Relaxed structures: Rb2HgC4N4

One point defect at a time was put into Rb2HgC4N4: C-on-N antisite; O interstitial. The perfect cell has 44 atoms. Its lattice was held, and the atoms relaxed.

Rb2HgC4N4 (I41/amd), relaxed in HSE06:
{"group": "I4_1/amd", "origin": 2, "cell": {"a": 9.416, "c": 13.317}, "sites": [["C", "16h", 0, 0.0593, 0.2796], ["Hg", "4b", 0, 0.25, 0.375], ["N", "16h", 0, 0.0412, 0.7705], ["Rb", "8c", 0, 0, 0]]}

Rb2HgC4N4 (started in I41/amd), relaxed in PBEsol:
{"group": "Fd-3m", "origin": 2, "cell": {"a": 13.138}, "sites": [["C", "32e", 0.0298, 0.0298, 0.2202], ["Hg", "8a", 0.125, 0.125, 0.125], ["N", "32e", 0.0216, 0.0216, 0.7284], ["Rb", "16d", 0, 0, 0.5]]}

Rb2HgC4N4 (started in I41/amd), relaxed in r2SCAN:
{"group": "Fd-3m", "origin": 2, "cell": {"a": 13.225}, "sites": [["C", "32e", 0.0291, 0.0291, 0.7209], ["Hg", "8b", 0.125, 0.125, 0.625], ["N", "32e", 0.0216, 0.0216, 0.2284], ["Rb", "16c", 0, 0, 0]]}

Rb2HgC4N4 (started in I41/amd), relaxed in r2SCAN+rVV10:
{"group": "Fd-3m", "origin": 2, "cell": {"a": 13.104}, "sites": [["C", "32e", 0.0286, 0.0286, 0.2214], ["Hg", "8a", 0.125, 0.125, 0.125], ["N", "32e", 0.0226, 0.0226, 0.7274], ["Rb", "16d", 0, 0, 0.5]]}

A neutral C-on-N antisite in Rb2HgC4N4 (I41/amd), 44-atom cell, spin-polarized, relaxed in HSE06:
44
Lattice="0 6.6583 -6.6583 0 6.6583 6.6583 13.3165 0 0" pbc="T T T"
C 1.27 5.402 -5.363
Rb 4.982 5.02 -4.97
N 1.938 4.727 -4.7
C 11.253 4.567 -2.092
C 2.042 8.719 -2.053
N 8.599 8.576 -1.954
N 1.938 1.958 -1.931
N 4.717 4.739 -1.919
Rb 1.674 4.996 -1.662
Rb 4.982 1.689 -1.638
Rb 11.648 8.244 -1.638
N 11.931 5.23 -1.428
N 1.379 8.042 -1.387
C 1.27 1.295 -1.256
C 7.929 7.927 -1.269
C 5.382 5.409 -1.249
Hg 13.295 0.003 0.003
Hg 6.657 6.679 0.021
C 12.065 1.273 1.273
C 7.929 5.39 1.269
C 5.394 7.949 1.291
N 5.285 1.423 1.423
N 1.379 5.271 1.384
N 11.918 8.033 1.375
N 8.03 11.924 1.391
Rb 11.648 5.021 1.585
Rb 8.343 1.655 1.655
Rb 1.661 8.334 1.676
N 8.599 4.704 1.918
N 11.428 1.957 1.957
N 4.723 8.616 1.958
C 11.241 8.697 2.038
C 8.698 11.245 2.048
C 4.601 2.083 2.083
C 2.042 4.605 2.06
Hg 3.306 3.341 3.341
Hg 9.964 9.96 3.302
C 4.557 4.621 4.621
C 8.698 8.706 4.587
C 11.386 4.703 4.703
Rb 8.262 4.99 4.99
N 5.215 5.295 5.295
C 12.333 5.288 5.288
N 8.03 8.049 5.265

A neutral C-on-N antisite in Rb2HgC4N4 (I41/amd), 44-atom cell, spin-polarized, relaxed in PBEsol:
44
Lattice="0 6.5688 -6.5688 0 6.5688 6.5688 13.1376 0 0" pbc="T T T"
N 7.901 5.224 -5.184
Rb 4.912 4.943 -4.908
C 8.583 4.545 -4.52
Hg 9.838 3.287 -3.282
C 8.583 2.048 -2.024
C 11.093 4.539 -2.03
C 2.042 8.583 -2.044
N 4.626 4.664 -1.904
N 8.504 8.491 -1.925
Rb 1.626 4.909 -1.659
Rb 4.912 1.661 -1.626
Rb 11.519 8.198 -1.589
N 11.775 5.21 -1.359
N 1.379 7.889 -1.379
N 7.901 1.385 -1.345
C 5.309 5.335 -1.234
C 7.826 7.827 -1.243
Hg 6.574 6.581 0.012
C 1.175 11.835 1.24
C 11.919 1.262 1.262
N 1.379 5.19 1.32
C 7.826 5.325 1.258
C 5.325 7.834 1.266
N 5.222 1.369 1.369
N 11.8 7.952 1.383
Rb 11.519 4.98 1.629
Rb 1.655 8.18 1.611
Rb 8.233 1.652 1.652
N 8.504 4.644 1.923
N 4.65 8.509 1.94
N 1.877 11.178 1.905
C 4.55 2.045 2.045
N 11.276 1.952 1.952
C 2.042 4.524 2.015
C 11.107 8.617 2.048
Hg 3.282 3.29 3.29
C 4.509 4.552 4.552
C 11.204 4.62 4.62
N 1.877 8.474 4.61
Rb 8.183 4.949 4.949
N 5.168 5.234 5.234
C 12.163 5.193 5.193
C 1.175 7.809 5.266
Hg 13.075 6.553 6.553

A neutral C-on-N antisite in Rb2HgC4N4 (I41/amd), 44-atom cell, spin-polarized, relaxed in r2SCAN:
44
Lattice="0 6.6126 -6.6126 0 6.6126 6.6126 13.2253 0 0" pbc="T T T"
Rb 4.939 4.997 -4.922
C 11.169 4.554 -2.059
N 8.568 8.529 -1.961
C 2.03 8.637 -2.043
N 4.662 4.712 -1.9
Rb 1.644 4.949 -1.664
Rb 4.939 1.691 -1.615
Rb 11.589 8.216 -1.615
N 11.848 5.22 -1.393
N 1.372 7.954 -1.372
C 7.897 7.884 -1.265
C 5.341 5.378 -1.234
Hg 6.628 6.642 0.029
C 11.985 1.271 1.271
N 1.372 5.24 1.341
C 7.897 5.348 1.271
C 5.369 7.912 1.3
C 1.231 11.945 1.274
N 5.284 1.407 1.407
N 11.877 7.984 1.372
N 7.951 11.848 1.364
Rb 8.312 1.636 1.636
Rb 11.589 4.998 1.604
Rb 1.669 8.26 1.648
N 8.568 4.652 1.916
N 1.919 11.282 1.937
N 11.369 1.967 1.967
C 2.03 4.57 2.024
N 4.694 8.58 1.968
C 11.186 8.644 2.032
C 8.626 11.173 2.027
C 4.597 2.068 2.068
Hg 3.285 3.315 3.315
Hg 9.894 9.897 3.284
C 4.511 4.605 4.605
C 8.626 8.64 4.56
C 11.261 4.669 4.669
N 1.919 8.549 4.67
Rb 8.168 4.953 4.953
C 12.254 5.212 5.212
N 7.951 7.977 5.235
N 5.16 5.286 5.286
C 1.231 7.887 5.333
Hg 13.158 6.592 6.592

A neutral C-on-N antisite in Rb2HgC4N4 (I41/amd), 44-atom cell, spin-polarized, relaxed in r2SCAN+rVV10:
44
Lattice="0 6.5518 -6.5518 0 6.5518 6.5518 13.1036 0 0" pbc="T T T"
Rb 4.889 5.122 -4.699
N 8.518 8.364 -2.056
C 2.013 8.481 -2.088
C 10.893 4.561 -1.991
Rb 1.364 4.759 -1.793
N 4.366 4.838 -1.713
N 1.355 7.738 -1.483
Rb 11.501 8.25 -1.512
Rb 4.889 1.853 -1.429
N 11.499 5.262 -1.289
C 7.85 7.765 -1.317
C 5.128 5.459 -1.093
Hg 6.595 6.622 0.07
C 1.239 11.702 1.148
N 1.355 5.068 1.186
C 7.85 5.235 1.214
N 7.833 11.632 1.23
C 12.031 1.284 1.284
C 5.508 7.966 1.415
Rb 8.487 1.491 1.491
Rb 1.937 8.042 1.49
N 12.03 8.004 1.452
N 5.494 1.557 1.557
Rb 11.501 5.04 1.698
N 8.518 4.496 1.812
N 1.932 11.034 1.8
C 2.013 4.464 1.929
C 8.518 10.972 1.897
N 11.489 2.011 2.011
C 11.25 8.613 2.061
N 4.9 8.667 2.115
C 4.739 2.182 2.182
Hg 9.788 9.762 3.21
Hg 3.256 3.329 3.329
C 8.518 8.449 4.42
N 1.932 8.351 4.482
C 4.277 4.699 4.699
C 10.87 4.724 4.724
Rb 7.78 4.785 4.785
N 7.833 7.782 5.08
C 11.957 5.167 5.167
C 1.239 7.7 5.15
N 4.842 5.416 5.416
Hg 13.056 6.478 6.478

A neutral O interstitial in Rb2HgC4N4 (I41/amd), 44-atom cell, spin-polarized, relaxed in HSE06:
{"group": "P2/m", "cell": {"a": 9.416, "b": 9.416, "c": 13.317, "beta": 90.0}, "sites": [["C", "2m", 0.0505, 0, 0.2801], ["C", "2m", 0.432, 0, 0.278], ["C", "2n", 0.0453, 0.5, 0.2216], ["C", "2n", 0.426, 0.5, 0.2288], ["C", "4o", 0.2441, 0.3094, 0.0342], ["C", "4o", 0.2462, 0.1903, 0.4703], ["Hg", "2m", 0.2417, 0, 0.3746], ["Hg", "2n", 0.2384, 0.5, 0.1303], ["N", "2m", 0.0499, 0, 0.7701], ["N", "2m", 0.4677, 0, 0.7723], ["N", "2n", 0.0558, 0.5, 0.7291], ["N", "2n", 0.4712, 0.5, 0.7236], ["N", "4o", 0.2494, 0.21, 0.9832], ["N", "4o", 0.2497, 0.2901, 0.521], ["O", "1e", 0.5, 0.5, 0], ["Rb", "1a", 0, 0, 0], ["Rb", "1d", 0.5, 0, 0], ["Rb", "1f", 0, 0.5, 0.5], ["Rb", "1h", 0.5, 0.5, 0.5], ["Rb", "4o", 0.2609, 0.2508, 0.7512]]}

A neutral O interstitial in Rb2HgC4N4 (I41/amd), 44-atom cell, spin-polarized, relaxed in PBEsol:
{"group": "P2/m", "cell": {"a": 9.29, "b": 9.29, "c": 13.138, "beta": 90.0}, "sites": [["C", "2m", 0.0629, 0, 0.2798], ["C", "2m", 0.444, 0, 0.2803], ["C", "2n", 0.0765, 0.5, 0.2148], ["C", "2n", 0.449, 0.5, 0.2271], ["C", "4o", 0.2504, 0.1903, 0.4708], ["C", "4o", 0.2563, 0.3073, 0.0293], ["Hg", "2m", 0.2535, 0, 0.3753], ["Hg", "2n", 0.2736, 0.5, 0.1206], ["N", "2m", 0.0401, 0, 0.7713], ["N", "2m", 0.4535, 0, 0.7712], ["N", "2n", 0.0271, 0.5, 0.7347], ["N", "2n", 0.4499, 0.5, 0.72], ["N", "4o", 0.2471, 0.2926, 0.5225], ["N", "4o", 0.2474, 0.2037, 0.9793], ["O", "1e", 0.5, 0.5, 0], ["Rb", "1a", 0, 0, 0], ["Rb", "1d", 0.5, 0, 0], ["Rb", "1f", 0, 0.5, 0.5], ["Rb", "1h", 0.5, 0.5, 0.5], ["Rb", "4o", 0.2446, 0.2518, 0.7511]]}

A neutral O interstitial in Rb2HgC4N4 (I41/amd), 44-atom cell, spin-polarized, relaxed in r2SCAN:
{"group": "P2/m", "cell": {"a": 9.352, "b": 9.352, "c": 13.225, "beta": 90.0}, "sites": [["C", "2m", 0.0607, 0, 0.2788], ["C", "2m", 0.4443, 0, 0.2791], ["C", "2n", 0.0646, 0.5, 0.2195], ["C", "2n", 0.4432, 0.5, 0.2287], ["C", "4o", 0.2507, 0.1915, 0.4712], ["C", "4o", 0.2518, 0.3069, 0.0319], ["Hg", "2m", 0.2526, 0, 0.375], ["Hg", "2n", 0.2615, 0.5, 0.1255], ["N", "2m", 0.0411, 0, 0.7716], ["N", "2m", 0.4546, 0, 0.772], ["N", "2n", 0.0377, 0.5, 0.7307], ["N", "2n", 0.4542, 0.5, 0.7218], ["N", "4o", 0.2482, 0.2057, 0.9809], ["N", "4o", 0.2486, 0.2924, 0.5224], ["O", "1e", 0.5, 0.5, 0], ["Rb", "1a", 0, 0, 0], ["Rb", "1d", 0.5, 0, 0], ["Rb", "1f", 0, 0.5, 0.5], ["Rb", "1h", 0.5, 0.5, 0.5], ["Rb", "4o", 0.2479, 0.2514, 0.7514]]}

A neutral O interstitial in Rb2HgC4N4 (I41/amd), 44-atom cell, spin-polarized, relaxed in r2SCAN+rVV10:
{"group": "P2/m", "cell": {"a": 9.266, "b": 9.266, "c": 13.104, "beta": 90.0}, "sites": [["C", "2m", 0.055, 0, 0.2787], ["C", "2m", 0.4409, 0, 0.2781], ["C", "2n", 0.0593, 0.5, 0.2194], ["C", "2n", 0.4402, 0.5, 0.2297], ["C", "4o", 0.2487, 0.1926, 0.4718], ["C", "4o", 0.2506, 0.3056, 0.0313], ["Hg", "2m", 0.2481, 0, 0.375], ["Hg", "2n", 0.2576, 0.5, 0.1254], ["N", "2m", 0.0474, 0, 0.7725], ["N", "2m", 0.4567, 0, 0.7732], ["N", "2n", 0.0436, 0.5, 0.73], ["N", "2n", 0.4555, 0.5, 0.7211], ["N", "4o", 0.2486, 0.2035, 0.9799], ["N", "4o", 0.2488, 0.2943, 0.5236], ["O", "1e", 0.5, 0.5, 0], ["Rb", "1a", 0, 0, 0], ["Rb", "1d", 0.5, 0, 0], ["Rb", "1f", 0, 0.5, 0.5], ["Rb", "1h", 0.5, 0.5, 0.5], ["Rb", "4o", 0.2519, 0.2515, 0.7518]]}
